Relaxed point defects in CdCu2In2Se5 (C2221)

Each is one defect in a periodic cell, named by the atoms that it adds and removes. Nearby atoms may have rearranged, and its site needn't be the most stable one. Unless it was free, the lattice is the bulk crystal's, which may come from another functional.

In in place of one Se atom (Cd8Cu16In17Se39, charge -1), relaxed in r2SCAN:
80
Lattice="-11.7279 0 0 -5.864 0 11.7079 -2.932 14.7828 -5.854" pbc="T T T"
Cu -11.455 13.63 -4.777
Cu -5.894 13.423 -4.311
In -13.207 11.93 -3.773
Se -7.333 11.921 -3.065
Se -10.089 8.987 -2.951
Se -4.284 9.084 -2.996
Se -10.471 14.764 -2.909
In -11.846 10.651 -1.614
In -14.596 13.154 -1.613
Cu -11.752 4.311 -1.444
Cu -5.842 4.271 -1.436
Cd -8.761 7.356 -1.437
Cd -2.886 7.432 -1.409
In -5.86 10.5 -1.407
In -8.825 13.308 -1.401
Se -10.155 0.155 -0.062
Se -7.348 2.896 -0.144
Se -1.492 2.908 -0.143
Se -10.366 5.751 -0.068
Se -4.491 5.774 -0.091
Se -4.252 0.025 0.013
Se -13.09 14.755 0.013
Se -7.404 9.031 0.112
Se -13.257 9.059 0.104
Se -10.237 11.879 0.222
Se -16.188 11.95 0.221
Cu -14.698 10.486 1.414
Cu -11.698 13.372 1.425
In -5.891 1.446 1.481
In -11.825 1.457 1.545
In -8.829 4.338 1.477
In -2.957 4.364 1.475
Cd -11.755 7.425 1.457
Cd -5.841 7.417 1.485
Cu -8.769 10.482 1.501
Cu -17.641 13.384 1.489
Se -13.194 11.915 2.678
Se -7.32 11.915 2.812
Se -16.017 9.049 2.867
Se -10.166 9.034 2.855
Se -1.722 0.083 3.001
Se -13.101 5.746 3.026
Se -7.247 5.75 3
Se -10.263 2.873 3.108
Se -4.459 2.931 3.093
In -11.809 10.432 4.32
In -14.599 13.373 4.316
Cu -8.865 1.403 4.441
Cu -3.023 1.505 4.416
Cu -11.744 4.272 4.395
Cu -5.925 4.301 4.424
Cd -8.833 7.338 4.372
Cd -14.671 7.369 4.404
In -17.577 10.464 4.408
In -8.804 13.35 4.408
Se -13.235 2.895 5.7
Se -7.385 2.876 5.702
Se -16.244 5.749 5.774
Se -10.389 5.745 5.786
Se -4.274 0.037 5.875
Se -7.383 8.941 5.904
Se -13.289 9.024 5.942
Se -16.007 11.897 5.965
Se -10.421 11.957 5.954
Cu -9.107 10.239 6.89
In -11.717 1.45 7.288
In -5.9 1.463 7.341
In -14.662 4.371 7.324
In -8.814 4.354 7.34
Cd -11.726 7.421 7.348
Cd -17.509 7.408 7.41
Cu -14.637 10.446 7.38
Se -13.356 0.027 8.777
Se -7.515 0.009 8.807
Se -16.141 2.926 8.937
Se -13.065 5.727 8.887
Se -7.255 5.763 8.878
Se -10.254 2.874 8.958
Cu -14.636 1.507 10.187
Cu -8.8 1.449 10.269

In in place of one Se atom (Cd8Cu16In17Se39, charge +2, atomic moments summing to 0.7 μB), relaxed in r2SCAN:
80
Lattice="-11.7279 0 0 -5.864 0 11.7079 -2.932 14.7828 -5.854" pbc="T T T"
Cu -5.83 13.358 -4.373
Cu -11.436 13.128 -4.142
Se -13.204 11.912 -3.111
Se -7.326 11.924 -3.113
Se -10.18 9.046 -3.037
Se -4.294 9.06 -3.035
Cu -5.891 4.268 -1.474
Cd -8.834 7.372 -1.477
Cd -2.971 7.37 -1.477
In -11.745 10.41 -1.47
In -5.868 10.44 -1.488
In -14.68 13.365 -1.467
Cu -11.789 4.275 -1.4
In -8.78 13.311 -1.44
Se -1.473 2.826 -0.121
Se -7.365 2.891 -0.091
Se -10.39 5.75 -0.084
Se -4.514 5.711 -0.095
In -9.724 0 0.005
Se -7.418 9.005 0.045
Se -13.318 9.029 0.07
Se -16.13 11.897 0.134
Se -10.298 11.895 0.145
Cd -5.855 7.395 1.449
Cu -8.863 10.396 1.372
Cu -14.677 10.483 1.441
Cu -17.635 13.294 1.417
In -5.813 1.434 1.469
In -2.934 4.333 1.462
In -8.856 4.409 1.525
Cd -11.771 7.399 1.465
Cu -11.742 13.338 1.454
In -11.636 1.507 1.568
Se -7.341 11.783 2.619
Se -13.193 11.887 2.738
Se -16.017 9.017 2.828
Se -10.195 9.016 2.836
Se -1.633 0.034 2.933
Se -16.288 14.719 2.869
Se -10.431 14.744 2.924
Se -7.488 0.054 2.969
Se -13.124 5.746 3.024
Se -7.227 5.765 3.022
Se -4.4 2.883 3.1
Se -10.258 2.994 3.227
In -17.649 10.382 4.314
In -8.698 13.288 4.283
Cu -2.953 1.446 4.394
Cu -8.81 1.497 4.423
Cu -5.883 4.288 4.388
Cd -14.683 7.371 4.412
Cd -8.806 7.384 4.393
In -11.721 10.448 4.389
In -14.602 13.347 4.37
Cu -11.78 4.36 4.486
Se -13.237 2.881 5.708
Se -7.338 2.901 5.721
Se -10.087 0.004 5.847
Se -16.251 5.734 5.777
Se -10.374 5.79 5.81
Se -4.24 0.002 5.853
Se -7.438 9.04 5.941
Se -13.321 9.07 5.932
Se -16.152 11.891 5.927
Se -10.262 11.956 5.971
In -5.894 1.422 7.318
In -11.711 1.467 7.288
In -14.686 4.36 7.331
In -8.815 4.364 7.338
Cd -17.62 7.393 7.323
Cd -11.769 7.445 7.338
Cu -14.682 10.518 7.314
Cu -8.834 10.526 7.254
Se -13.115 5.742 8.874
Se -7.24 5.736 8.893
Se -16.166 2.879 8.97
Se -10.26 2.861 8.958
Cu -14.375 1.665 9.963
Cu -8.765 1.435 10.214
Se -10.074 0.003 11.701

In in place of one Cu atom (Cd8Cu15In17Se40, charge +2), loosely relaxed in r2SCAN:
80
Lattice="-11.7279 0 0 -5.864 0 11.7079 -2.932 14.7828 -5.854" pbc="T T T"
Cu -11.714 13.352 -4.412
Cu -5.869 13.353 -4.374
Se -13.172 11.922 -3.111
Se -7.299 11.886 -3.096
Se -10.152 9.023 -3.031
Se -4.288 9.038 -3.018
Cu -11.732 4.274 -1.474
Cu -5.865 4.271 -1.471
Cd -8.801 7.368 -1.456
Cd -2.944 7.365 -1.466
In -11.794 10.355 -1.541
In -5.863 10.403 -1.461
In -14.74 13.281 -1.533
In -8.725 13.411 -1.543
Se -7.348 2.885 -0.174
Se -1.472 2.895 -0.15
Se -10.368 5.735 -0.102
Se -4.501 5.734 -0.1
Se -10.079 0.023 0.012
Se -4.234 0.005 0.021
Se -13.288 9.021 0.097
Se -7.424 9.021 0.092
Se -10.175 11.808 0.062
Se -16.14 11.894 0.164
Cu -14.687 10.454 1.429
In -11.724 1.467 1.464
In -5.861 1.499 1.462
In -8.792 4.366 1.453
In -2.937 4.364 1.466
Cd -11.721 7.37 1.462
Cd -5.855 7.382 1.459
Cu -8.74 10.449 1.516
Cu -17.586 13.332 1.458
In -11.722 13.345 1.466
Se -16.024 9.021 2.838
Se -10.161 9.022 2.832
Se -7.301 11.9 2.767
Se -7.491 0.007 2.906
Se -1.644 0.024 2.916
Se -13.272 11.807 2.874
Se -16.311 14.778 2.918
Se -13.091 5.741 3.02
Se -7.226 5.742 3.013
Se -10.25 2.896 3.078
Se -4.377 2.885 3.097
Cu -8.757 1.482 4.329
Cu -2.938 1.444 4.394
Cu -11.732 4.277 4.386
Cu -5.87 4.275 4.381
Cd -14.655 7.365 4.389
Cd -8.782 7.363 4.395
In -17.581 10.407 4.394
In -11.652 10.349 4.476
In -8.711 13.277 4.464
In -14.73 13.411 4.475
Se -13.223 2.898 5.685
Se -7.356 2.892 5.684
Se -10.189 0.098 5.76
Se -16.236 5.744 5.75
Se -10.368 5.743 5.755
Se -4.209 -0.001 5.861
Se -7.431 9.035 5.944
Se -13.296 9.017 5.963
Se -16.139 11.879 6.032
Se -10.272 11.914 6.044
In -5.787 1.543 7.251
In -14.662 4.392 7.315
In -8.797 4.382 7.317
Cd -17.594 7.389 7.306
Cd -11.713 7.385 7.332
Cu -14.648 10.49 7.325
Cu -8.786 10.493 7.322
In -11.801 1.542 7.382
Se -7.39 0.098 8.876
Se -16.093 2.895 8.947
Se -13.088 5.748 8.882
Se -7.225 5.747 8.875
Se -10.227 2.884 8.951
Cu -14.656 1.442 10.24
Cu -8.825 1.475 10.311

In in place of one Cd atom (Cd7Cu16In17Se40, charge +1), loosely relaxed in r2SCAN:
80
Lattice="-11.7279 0 0 -5.864 0 11.7079 -2.932 14.7828 -5.854" pbc="T T T"
Cu -11.723 13.34 -4.389
Cu -5.856 13.337 -4.404
Se -13.182 11.905 -3.083
Se -7.31 11.913 -3.084
Se -10.171 9.037 -3.034
Se -4.287 9.042 -3.002
Se -10.426 14.781 -2.926
Se -4.565 14.773 -2.931
Cu -11.735 4.276 -1.47
Cu -5.866 4.261 -1.472
Cd -8.781 7.414 -1.486
Cd -2.948 7.352 -1.483
In -11.69 10.471 -1.478
In -5.855 10.455 -1.459
In -14.658 13.351 -1.458
In -8.783 13.355 -1.46
Se -7.351 2.877 -0.166
Se -1.47 2.869 -0.168
Se -4.503 5.735 -0.095
Se -10.381 5.773 -0.073
Se -4.231 0.001 0.001
Se -13.261 9.005 0.104
Se -7.414 9.032 0.088
Se -16.108 11.89 0.167
Se -10.258 11.906 0.17
In -2.945 4.319 1.435
In -11.727 1.427 1.463
In -5.866 1.442 1.462
In -8.783 4.318 1.491
In -11.726 7.394 1.464
Cd -5.855 7.397 1.464
Cu -14.633 10.494 1.485
Cu -8.791 10.473 1.457
Cu -17.587 13.325 1.456
Cu -11.718 13.356 1.455
Se -16.028 9.04 2.836
Se -10.187 9.003 2.826
Se -13.176 11.919 2.759
Se -7.332 11.891 2.757
Se -16.299 14.781 2.915
Se -7.226 5.743 3.015
Se -13.082 5.779 2.996
Se -10.257 2.866 3.089
Se -4.377 2.874 3.086
Cu -8.795 1.429 4.391
Cu -2.934 1.424 4.386
Cu -11.732 4.271 4.375
Cu -5.865 4.262 4.381
Cd -8.78 7.348 4.418
Cd -14.679 7.418 4.419
In -17.587 10.456 4.39
In -11.753 10.472 4.41
In -8.791 13.347 4.384
In -14.667 13.356 4.389
Se -13.212 2.886 5.677
Se -7.339 2.873 5.689
Se -16.221 5.738 5.746
Se -10.371 5.737 5.769
Se -10.095 0.006 5.856
Se -4.222 0.004 5.865
Se -7.431 9.042 5.927
Se -18.886 14.778 5.855
Se -13.274 9.036 5.96
Se -16.123 11.903 6.019
Se -10.252 11.895 6.014
In -11.734 1.449 7.309
In -5.86 1.451 7.322
In -8.795 4.332 7.315
In -14.659 4.35 7.314
Cd -17.598 7.397 7.293
Cd -11.714 7.394 7.341
Cu -14.645 10.504 7.328
Cu -8.783 10.494 7.326
Se -7.491 0.002 8.779
Se -16.107 2.888 8.949
Se -10.251 2.87 8.938
Se -13.101 5.743 8.884
Se -7.227 5.746 8.86
Cu -14.664 1.426 10.239
Cu -8.801 1.428 10.239

Cd in place of one Cu atom (Cd19Cu35In36Se90, charge +1), relaxed in r2SCAN:
180
Lattice="-8.7959 -14.7828 0 8.7959 -14.7828 0 0 0 17.5619" pbc="T T T"
Se -7.148 -14.799 0.019
Se -1.293 -14.769 0.006
Se -1.601 -2.77 0.034
Se -1.552 -20.535 0.088
Se 4.27 -20.518 0.083
Se -4.369 -17.661 0.155
Se 1.444 -17.649 0.159
Cd -3.016 -7.447 1.411
In 0.002 -28.129 1.466
Cd 0.002 -22.179 1.462
Cu -2.885 -19.06 1.462
Cu 2.885 -19.063 1.466
Cu -5.764 -16.181 1.45
Cu 0.001 -16.197 1.464
Cu 5.765 -16.183 1.475
In -2.918 -13.318 1.461
In 2.92 -13.319 1.468
In -5.89 -10.462 1.467
In 5.877 -10.461 1.462
In 0 -10.449 1.465
Cd 3.018 -7.446 1.518
Cd 0.003 -4.325 1.464
Se -4.267 -20.518 2.844
Se 1.553 -20.537 2.842
Se 4.37 -17.662 2.773
Se -1.442 -17.648 2.768
Se -4.532 -14.756 2.942
Se 1.295 -14.77 2.924
Se 7.15 -14.802 2.908
Se 1.604 -2.768 2.893
Se -1.371 -23.828 3.01
Se -4.337 -9.06 3.025
Se 1.579 -9.064 3.024
Se -1.51 -5.883 2.978
Se 1.46 -26.701 3.103
Se -1.456 -11.895 3.1
Se 4.425 -11.919 3.088
Cu -0.037 -25.298 4.394
Cd -2.91 -22.193 4.401
Cd 2.909 -22.192 4.404
In 0.002 -19.122 4.391
In -2.91 -16.216 4.396
In 2.914 -16.203 4.4
Cu -5.871 -13.356 4.397
Cu 5.866 -13.37 4.39
Cu -0.002 -13.35 4.395
Cu -2.972 -10.519 4.395
Cu 2.968 -10.52 4.4
In -5.788 -19.157 4.462
In 5.785 -19.084 4.458
Cd 0.043 -7.477 4.469
In -0.034 -1.389 4.452
Se -1.492 -26.705 5.701
Se -4.425 -11.917 5.707
Se 1.462 -11.906 5.692
Se 1.352 -23.843 5.761
Se -1.585 -9.074 5.786
Se 4.308 -9.033 5.766
Se -1.551 -20.529 5.941
Se -7.166 -14.762 5.883
Se -1.296 -14.769 5.864
Se 4.561 -14.783 5.859
Se 4.266 -20.542 5.979
Se -4.375 -17.64 6.044
Se 1.444 -17.648 6.014
Se 1.388 -5.756 5.958
Se -1.472 -2.886 6.043
In -0.003 -28.097 7.347
Cd 0.006 -22.175 7.314
Cu -2.886 -19.058 7.32
Cu 2.89 -19.058 7.326
Cu -5.858 -16.201 7.325
Cu 0.002 -16.196 7.32
Cu 5.862 -16.203 7.324
In -2.931 -13.334 7.33
In 2.936 -13.331 7.323
In -0.002 -10.464 7.33
In -5.871 -10.44 7.324
In 5.857 -10.445 7.318
Cd -2.924 -7.388 7.332
Cd 2.957 -7.395 7.347
Cu 0.028 -4.289 7.33
Se 4.4 -17.662 8.614
Se -1.441 -17.646 8.626
Se 1.489 -2.872 8.625
Se -4.285 -20.513 8.686
Se 1.552 -20.534 8.699
Se -1.364 -5.74 8.694
Se -4.559 -14.781 8.786
Se 1.307 -14.778 8.779
Se 7.167 -14.784 8.785
Se -1.381 -23.813 8.858
Se 4.408 -11.902 8.948
Se -4.312 -9.032 8.872
Se 1.555 -9.039 8.867
Se 1.477 -26.674 8.964
Se -1.463 -11.907 8.96
Cu -0.027 -25.265 10.238
Cd -2.934 -22.178 10.241
In -5.848 -19.12 10.244
In 0 -19.122 10.245
In 5.859 -19.12 10.243
In -2.928 -16.226 10.249
In 2.931 -16.229 10.241
Cu -5.865 -13.358 10.243
Cu -0.001 -13.362 10.243
Cu 5.862 -13.358 10.242
Cu -2.968 -10.503 10.242
Cu 2.916 -10.499 10.239
Cd -0.006 -7.405 10.242
In 0 -1.448 10.247
Cd 2.927 -22.181 10.255
Se -1.488 -26.683 11.534
Se 1.452 -11.914 11.538
Se 1.368 -23.829 11.618
Se -4.422 -11.911 11.553
Se -1.567 -9.052 11.607
Se 4.302 -9.045 11.603
Se -7.166 -14.782 11.706
Se -1.304 -14.778 11.712
Se 4.562 -14.783 11.703
Se -1.554 -20.531 11.792
Se 4.292 -20.515 11.8
Se 1.384 -5.756 11.781
Se -4.399 -17.658 11.874
Se 1.444 -17.649 11.864
Se -1.473 -2.884 11.872
In 0.009 -28.094 13.148
Cd -2.945 -7.397 13.138
Cu 0.021 -4.301 13.148
Cd 0.002 -22.175 13.163
Cu -2.891 -19.054 13.163
Cu 2.893 -19.067 13.169
Cu -5.857 -16.2 13.165
Cu 0 -16.197 13.17
Cu 5.864 -16.204 13.162
In -2.931 -13.332 13.171
In 2.935 -13.335 13.163
In -0.006 -10.46 13.158
In -5.869 -10.444 13.176
In 5.86 -10.441 13.163
Cd 2.941 -7.395 13.156
Se 4.378 -17.641 14.443
Se 1.482 -2.882 14.45
Se -4.265 -20.541 14.512
Se 1.552 -20.533 14.548
Se -1.443 -17.649 14.475
Se -1.375 -5.75 14.519
Se -4.56 -14.78 14.633
Se 1.298 -14.77 14.626
Se 7.168 -14.762 14.606
Se -1.369 -23.827 14.712
Se 1.582 -9.07 14.698
Se -4.308 -9.03 14.719
Se 1.475 -26.691 14.804
Se -1.463 -11.902 14.802
Se 4.42 -11.915 14.787
In 5.795 -19.16 16.023
In -5.782 -19.085 16.033
Cd -0.043 -7.473 16.017
In 0.036 -1.388 16.038
Cu -0.027 -25.293 16.094
Cd -2.913 -22.188 16.092
Cd 2.907 -22.198 16.093
In -0.001 -19.122 16.097
In -2.911 -16.202 16.09
In 2.913 -16.219 16.091
Cu -5.867 -13.365 16.098
Cu 0.001 -13.35 16.096
Cu 5.867 -13.361 16.092
Cu -2.976 -10.514 16.092
Cu 2.954 -10.516 16.094
Se -1.476 -26.71 17.398
Se -4.428 -11.916 17.405
Se 1.454 -11.897 17.392
Se 1.355 -23.84 17.469
Se 4.532 -14.758 17.548
Se -1.576 -9.063 17.464
Se 4.33 -9.06 17.461
Se 1.513 -5.884 17.511

Cu in place of one Cd atom (Cd17Cu37In36Se90, charge -1), relaxed in r2SCAN:
180
Lattice="-8.7959 -14.7828 0 8.7959 -14.7828 0 0 0 17.5619" pbc="T T T"
Se 1.249 -23.702 0.031
Se -7.156 -14.803 0.013
Se -1.309 -14.776 0.01
Se 4.291 -20.534 0.089
Se 1.383 -5.756 0.083
Se -1.424 -20.662 0.217
Se -4.362 -17.701 0.176
Se 1.452 -17.676 0.174
Se -1.478 -2.89 0.165
Cu -2.845 -19.138 1.443
In -5.931 -10.38 1.429
In 0.001 -28.118 1.461
Cu 0.005 -22.185 1.462
Cu 2.873 -19.14 1.504
Cu -5.825 -16.242 1.463
Cu 0.008 -16.209 1.466
Cu 5.834 -16.238 1.46
In -2.949 -13.32 1.46
In 2.951 -13.318 1.467
In 0 -10.439 1.463
In 5.929 -10.379 1.494
Cd -2.948 -7.391 1.466
Cd 2.956 -7.391 1.465
Cu 0.016 -4.295 1.459
Se 1.431 -20.66 2.711
Se -4.285 -20.531 2.839
Se -1.438 -17.669 2.764
Se 4.377 -17.693 2.757
Se -1.37 -5.748 2.835
Se 1.488 -2.885 2.765
Se -1.249 -23.7 2.889
Se -4.556 -14.786 2.932
Se 1.314 -14.773 2.923
Se 7.159 -14.801 2.913
Se -4.325 -9.037 3.01
Se 1.57 -9.043 3.018
Se 1.477 -26.688 3.08
Se -1.459 -11.9 3.09
Se 4.439 -11.888 3.078
Cu -0.043 -25.242 4.305
Cd -2.851 -22.212 4.331
Cd 2.868 -22.15 4.316
In 0.046 -19.189 4.33
In -5.844 -19.133 4.386
In 5.855 -19.129 4.387
In -2.916 -16.244 4.38
In 2.924 -16.242 4.389
Cu -5.874 -13.353 4.387
Cu 0.001 -13.353 4.388
Cu 5.871 -13.356 4.381
Cu -2.962 -10.496 4.381
Cu 2.963 -10.498 4.392
Cd 0 -7.403 4.385
In -0.003 -1.453 4.38
Se -1.473 -26.668 5.66
Se 1.357 -23.828 5.739
Se -4.421 -11.907 5.691
Se 1.46 -11.898 5.684
Se 4.332 -9.019 5.745
Se 4.562 -14.785 5.844
Se -1.57 -9.043 5.759
Se -1.552 -20.527 5.923
Se 4.281 -20.544 5.915
Se -7.174 -14.785 5.851
Se -1.302 -14.782 5.853
Se 1.379 -5.752 5.937
Se -4.401 -17.66 6.018
Se 1.446 -17.681 5.999
Se -1.475 -2.886 6.015
In -0.007 -28.101 7.298
Cd 0 -22.169 7.293
Cu -2.906 -19.071 7.308
Cu 2.935 -19.078 7.309
Cu -5.863 -16.208 7.315
Cu 0.006 -16.216 7.311
Cu 5.864 -16.21 7.313
In -2.934 -13.334 7.311
In 2.935 -13.336 7.308
In -5.883 -10.428 7.302
In -0.002 -10.441 7.314
In 5.868 -10.439 7.302
Cd -2.948 -7.381 7.3
Cd 2.951 -7.389 7.305
Cu 0.016 -4.291 7.315
Se -1.449 -17.657 8.62
Se 4.409 -17.663 8.613
Se 1.48 -2.874 8.621
Se -4.295 -20.522 8.687
Se 1.56 -20.534 8.689
Se -1.374 -5.749 8.685
Se -4.56 -14.782 8.782
Se 1.306 -14.783 8.775
Se 7.169 -14.776 8.771
Se 1.475 -26.687 8.941
Se -1.371 -23.818 8.863
Se -1.459 -11.903 8.946
Se 4.415 -11.904 8.936
Se -4.312 -9.034 8.862
Se 1.567 -9.036 8.864
Cu -0.014 -25.289 10.243
Cd -2.931 -22.181 10.242
Cd 2.925 -22.183 10.25
In -5.856 -19.122 10.245
In 0.003 -19.128 10.243
In 5.865 -19.123 10.244
In -2.931 -16.229 10.246
In 2.932 -16.231 10.243
Cu -5.869 -13.355 10.246
Cu -0.003 -13.359 10.244
Cu 5.863 -13.357 10.243
Cu -2.957 -10.502 10.243
Cu 2.936 -10.502 10.243
Cd -0.003 -7.401 10.243
In 0 -1.436 10.245
Se 1.453 -11.906 11.545
Se -1.483 -26.693 11.554
Se 1.362 -23.826 11.62
Se -4.421 -11.908 11.557
Se -1.573 -9.04 11.618
Se 4.305 -9.038 11.621
Se -7.17 -14.777 11.719
Se -1.305 -14.784 11.717
Se 4.56 -14.784 11.709
Se -1.553 -20.536 11.795
Se 4.3 -20.526 11.797
Se 1.383 -5.756 11.795
Se -4.402 -17.663 11.878
Se 1.454 -17.66 11.871
Se -1.47 -2.879 11.872
In 0.007 -28.101 13.194
Cd 0.006 -22.169 13.194
Cu -2.907 -19.066 13.177
Cu 2.919 -19.075 13.179
Cu -5.859 -16.208 13.176
Cu 0.002 -16.214 13.18
Cu 5.868 -16.21 13.174
In -2.936 -13.337 13.182
In 2.934 -13.335 13.178
In -5.873 -10.438 13.187
In -0.003 -10.44 13.173
In 5.875 -10.427 13.184
Cd -2.945 -7.389 13.184
Cd 2.956 -7.379 13.19
Cu 0.016 -4.291 13.17
Se -1.434 -17.673 14.498
Se 4.406 -17.661 14.472
Se -1.369 -5.746 14.543
Se 1.485 -2.881 14.48
Se -4.27 -20.533 14.564
Se 1.555 -20.524 14.563
Se -4.561 -14.784 14.649
Se 1.304 -14.781 14.639
Se 7.174 -14.786 14.64
Se -1.368 -23.819 14.742
Se -4.333 -9.019 14.741
Se 1.569 -9.041 14.725
Se 1.465 -26.66 14.833
Se -1.461 -11.898 14.805
Se 4.418 -11.906 14.8
In -5.843 -19.126 16.103
In 5.851 -19.135 16.103
In -2.923 -16.24 16.105
In 2.917 -16.248 16.111
Cu -5.877 -13.351 16.107
Cu -0.004 -13.353 16.104
Cu 5.867 -13.357 16.103
Cu -2.967 -10.498 16.097
Cu 2.956 -10.493 16.106
Cd -0.002 -7.402 16.098
In 0.003 -1.453 16.11
Cu 0.02 -25.23 16.18
Cd 2.852 -22.209 16.156
Cd -2.872 -22.141 16.172
In -0.038 -19.187 16.165
Se -1.482 -26.69 17.408
Se -4.438 -11.89 17.411
Se 1.46 -11.9 17.398
Se -1.57 -9.043 17.469
Se 4.324 -9.035 17.475
Se 4.555 -14.788 17.558

One Cu vacancy (Cd18Cu35In36Se90, charge -1), relaxed in r2SCAN:
179
Lattice="-8.7959 -14.7828 0 8.7959 -14.7828 0 0 0 17.5619" pbc="T T T"
Se -1.31 -14.788 -0.002
Se 4.568 -14.789 0.01
Se -1.563 -20.525 0.087
Se 4.322 -20.531 0.079
Se 1.331 -5.681 0.137
Se -4.425 -17.67 0.158
Se 1.463 -17.662 0.167
Se -1.429 -2.928 0.189
Cu 5.913 -16.252 1.422
Cd 2.895 -7.343 1.413
In 0.001 -28.144 1.464
Cd 0.004 -22.162 1.464
Cu -2.95 -19.074 1.466
Cu 2.968 -19.065 1.458
Cu -5.911 -16.257 1.485
Cu 0.002 -16.21 1.464
In -2.935 -13.338 1.469
In 2.934 -13.337 1.459
In -5.865 -10.444 1.463
In -0.002 -10.419 1.466
In 5.859 -10.442 1.461
Cd -2.89 -7.342 1.515
Se 1.434 -2.926 2.736
Se -4.318 -20.53 2.845
Se 1.571 -20.518 2.832
Se -1.459 -17.662 2.76
Se 4.434 -17.66 2.768
Se -1.327 -5.679 2.788
Se -4.572 -14.795 2.911
Se 1.31 -14.787 2.93
Se 7.171 -14.797 2.93
Se -1.375 -23.815 3.012
Se -4.304 -9.035 3.006
Se 1.556 -9.01 3.011
Se 1.473 -26.691 3.087
Se -1.454 -11.902 3.088
Se 4.403 -11.901 3.094
Cd -0.053 -7.349 4.342
Cu -0.015 -25.286 4.385
Cd -2.947 -22.173 4.381
Cd 2.938 -22.178 4.387
In 5.908 -19.16 4.366
In -5.89 -19.076 4.361
In 0.005 -19.118 4.385
In -2.945 -16.232 4.386
In 2.947 -16.245 4.38
Cu -5.864 -13.362 4.385
Cu -0.001 -13.358 4.387
Cu 5.864 -13.361 4.385
Cu -2.938 -10.495 4.387
Cu 2.908 -10.486 4.379
In 0.034 -1.485 4.359
Se -1.484 -26.694 5.691
Se -4.411 -11.908 5.687
Se 1.45 -11.906 5.688
Se 1.369 -23.824 5.757
Se -1.307 -14.785 5.849
Se -1.558 -9.032 5.756
Se 4.299 -9.042 5.761
Se -1.553 -20.533 5.936
Se 4.311 -20.526 5.933
Se -7.172 -14.785 5.851
Se 4.561 -14.786 5.854
Se 1.379 -5.747 5.923
Se -4.403 -17.665 6.021
Se 1.462 -17.661 6.019
Se -1.472 -2.877 6.01
In 0.002 -28.127 7.31
Cd 0.006 -22.168 7.313
Cu -2.918 -19.073 7.315
Cu 2.952 -19.07 7.313
Cu -5.864 -16.21 7.313
Cu 0.002 -16.208 7.315
Cu 5.873 -16.214 7.314
In -2.93 -13.336 7.314
In 2.934 -13.335 7.31
In -5.866 -10.444 7.313
In -0.004 -10.435 7.309
In 5.859 -10.442 7.313
Cd -2.929 -7.382 7.307
Cd 2.924 -7.375 7.298
Cu 0.018 -4.289 7.303
Se -1.451 -17.658 8.619
Se 4.415 -17.657 8.619
Se 1.48 -2.877 8.617
Se -4.301 -20.528 8.688
Se 1.567 -20.525 8.689
Se -1.365 -5.742 8.686
Se -4.559 -14.782 8.779
Se 1.305 -14.781 8.779
Se 7.168 -14.783 8.782
Se 1.474 -26.687 8.943
Se -1.374 -23.817 8.865
Se -1.454 -11.903 8.942
Se 4.405 -11.903 8.946
Se -4.303 -9.036 8.863
Se 1.559 -9.031 8.862
Cu -0.012 -25.284 10.242
Cd -2.939 -22.181 10.243
Cd 2.932 -22.181 10.244
In -5.863 -19.123 10.243
In 0.004 -19.121 10.244
In 5.872 -19.123 10.244
In -2.934 -16.229 10.246
In 2.934 -16.229 10.243
Cu -5.867 -13.356 10.242
Cu -0.003 -13.356 10.243
Cu 5.861 -13.356 10.245
Cu -2.939 -10.501 10.242
Cu 2.913 -10.5 10.241
Cd -0.003 -7.396 10.244
In 0 -1.45 10.244
Se -1.481 -26.692 11.548
Se -4.412 -11.909 11.546
Se 1.446 -11.907 11.55
Se 1.367 -23.823 11.615
Se -1.567 -9.038 11.618
Se 4.296 -9.043 11.617
Se -7.167 -14.784 11.707
Se -1.304 -14.783 11.71
Se 4.56 -14.783 11.711
Se -1.558 -20.533 11.792
Se 4.312 -20.536 11.792
Se 1.373 -5.746 11.795
Se -4.407 -17.662 11.874
Se 1.461 -17.662 11.874
Se -1.471 -2.88 11.875
In -0.001 -28.127 13.178
Cd 0.004 -22.169 13.175
Cu -2.926 -19.074 13.172
Cu 2.951 -19.072 13.168
Cu -5.866 -16.213 13.174
Cu 0.003 -16.209 13.173
Cu 5.869 -16.209 13.175
In -2.932 -13.336 13.179
In 2.932 -13.334 13.175
In -5.864 -10.441 13.174
In -0.002 -10.434 13.176
In 5.86 -10.443 13.173
Cd -2.917 -7.377 13.19
Cd 2.935 -7.384 13.178
Cu 0.007 -4.289 13.184
Se -4.304 -20.524 14.547
Se 1.566 -20.526 14.543
Se -1.453 -17.66 14.472
Se 4.413 -17.661 14.472
Se 1.482 -2.875 14.481
Se -4.559 -14.785 14.635
Se 1.307 -14.783 14.638
Se 7.172 -14.783 14.637
Se -1.37 -5.744 14.558
Se -1.373 -23.82 14.724
Se -4.3 -9.041 14.724
Se 1.551 -9.028 14.724
Se 1.48 -26.69 14.801
Se -1.452 -11.903 14.803
Se 4.406 -11.902 14.805
Cu -0.003 -25.286 16.101
Cd -2.943 -22.18 16.099
Cd 2.945 -22.172 16.105
In -5.903 -19.166 16.121
In 0.004 -19.12 16.101
In 5.897 -19.08 16.126
In -2.945 -16.247 16.108
In 2.943 -16.231 16.1
Cu -5.863 -13.357 16.102
Cu -0.003 -13.358 16.103
Cu 5.862 -13.359 16.102
Cu -2.913 -10.482 16.109
Cu 2.914 -10.495 16.098
Cd 0.051 -7.348 16.147
In -0.033 -1.485 16.126
Se -1.477 -26.693 17.404
Se -4.403 -11.901 17.395
Se 1.446 -11.904 17.405
Se 1.371 -23.818 17.47
Se -1.555 -9.011 17.478
Se 4.296 -9.039 17.475
Se -7.172 -14.794 17.552
